Relaxed crystal structures

Tl2Sn2S3 (C2/c), relaxed in r2SCAN:
{"group": "C2/c", "cell": {"a": 14.492, "b": 8.115, "c": 7.11, "beta": 106.22}, "sites": [["Tl", "8f", 0.1228, 0.1067, 0.0157], ["Sn", "8f", 0.1187, 0.3746, 0.4528], ["S", "4e", 0, 0.5889, 0.25], ["S", "8f", 0.2235, 0.4195, 0.1854]]}

Tl2Sn2S5 (C2/c), relaxed in r2SCAN:
{"group": "C2/c", "cell": {"a": 11.226, "b": 7.805, "c": 11.598, "beta": 108.49}, "sites": [["Tl", "8f", 0.2818, 0.8229, 0.1829], ["Sn", "8f", 0.906, 0.8441, 0.0584], ["S", "4e", 0, 0.6814, 0.25], ["S", "8f", 0.0117, 0.1384, 0.1138], ["S", "8f", 0.6965, 0.9475, 0.0384]]}

Tl4SnS4 (P-421c), relaxed in r2SCAN:
{"group": "P-42_1c", "cell": {"a": 8.353, "c": 8.104}, "sites": [["Tl", "8e", 0.2262, 0.6056, 0.0488], ["Sn", "2a", 0, 0, 0], ["S", "8e", 0.0766, 0.2343, 0.1541]]}

Tl2Sn2S5 (R3), relaxed in r2SCAN:
{"group": "R3", "cell": {"a": 10.484, "c": 17.171}, "sites": [["Tl", "3a", 0, 0, 0.789], ["Tl", "9b", 0.3934, 0.4625, 0.126], ["Sn", "3a", 0, 0, 0.2291], ["Sn", "9b", 0.2339, 0.0415, 0.041], ["S", "3a", 0, 0, 0.3671], ["S", "9b", 0.4749, 0.1069, 0.0077], ["S", "9b", 0.196, 0.2377, -0.0094], ["S", "9b", 0.2273, 0.0193, 0.1816]]}

Tl3SnS4 (I-43m), relaxed in r2SCAN:
{"group": "I-43m", "cell": {"a": 7.515}, "sites": [["Tl", "6b", 0, 0.5, 0.5], ["Sn", "2a", 0, 0, 0], ["S", "8c", 0.1858, 0.1858, 0.1858]]}

Tl2SnS3 (P-1), relaxed in r2SCAN:
{"group": "P-1", "cell": {"a": 6.484, "b": 7.412, "c": 8.979, "alpha": 97.25, "beta": 105.74, "gamma": 122.07}, "sites": [["Tl", "2i", 0.4412, 0.263, 0.5751], ["Tl", "2i", 0.2967, 0.7535, 0.7355], ["Sn", "2i", 0.1586, 0.2411, 0.9206], ["S", "2i", 0.9032, 0.8034, 0.8253], ["S", "2i", 0.5841, 0.3158, 0.9435], ["S", "2i", 0.9408, 0.2429, 0.6574]]}

Tl2GeS3 (P-1), relaxed in r2SCAN:
{"group": "P-1", "cell": {"a": 6.36, "b": 7.479, "c": 8.726, "alpha": 98.09, "beta": 106.8, "gamma": 117.13}, "sites": [["Tl", "2i", 0.4146, 0.2654, 0.5724], ["Tl", "2i", 0.2868, 0.7142, 0.7437], ["Ge", "2i", 0.1022, 0.1185, 0.8768], ["S", "2i", 0.8727, 0.7662, 0.8583], ["S", "2i", 0.4869, 0.2033, 0.8954], ["S", "2i", 0.9118, 0.1943, 0.6692]]}

Tl2SnS3 (Cmc21), relaxed in r2SCAN:
{"group": "Cmc2_1", "cell": {"a": 17.47, "b": 6.383, "c": 6.219}, "sites": [["Tl", "8b", 0.1722, 0.2532, 0.42], ["Sn", "4a", 0, 0.179, -0.0024], ["S", "8b", 0.1253, 0.2813, 0.9046], ["S", "4a", 0, 0.1981, 0.3981]]}

K2SnS3 (Cmc21), relaxed in r2SCAN:
{"group": "Cmc2_1", "cell": {"a": 14.755, "b": 8.633, "c": 6.386}, "sites": [["K", "8b", 0.1634, 0.3434, 0.42], ["Sn", "4a", 0, 0.157, -0.025], ["S", "8b", 0.1366, 0.2897, 0.913], ["S", "4a", 0, 0.1131, 0.3607]]}

Tl4SnS4 (P21), relaxed in r2SCAN:
{"group": "P2_1", "cell": {"a": 7.937, "b": 8.615, "c": 8.142, "beta": 101.86}, "sites": [["Tl", "2a", 0.1558, 0, 0.3149], ["Tl", "2a", 0.2382, 0.4685, 0.0985], ["Tl", "2a", 0.2414, 0.8472, 0.8997], ["Tl", "2a", 0.2911, 0.6325, 0.5098], ["Sn", "2a", 0.279, 0.2403, 0.7095], ["S", "2a", 0.1005, 0.3265, 0.4498], ["S", "2a", 0.1168, 0.1714, 0.9175], ["S", "2a", 0.4131, 0.0028, 0.645], ["S", "2a", 0.467, 0.4522, 0.8164]]}
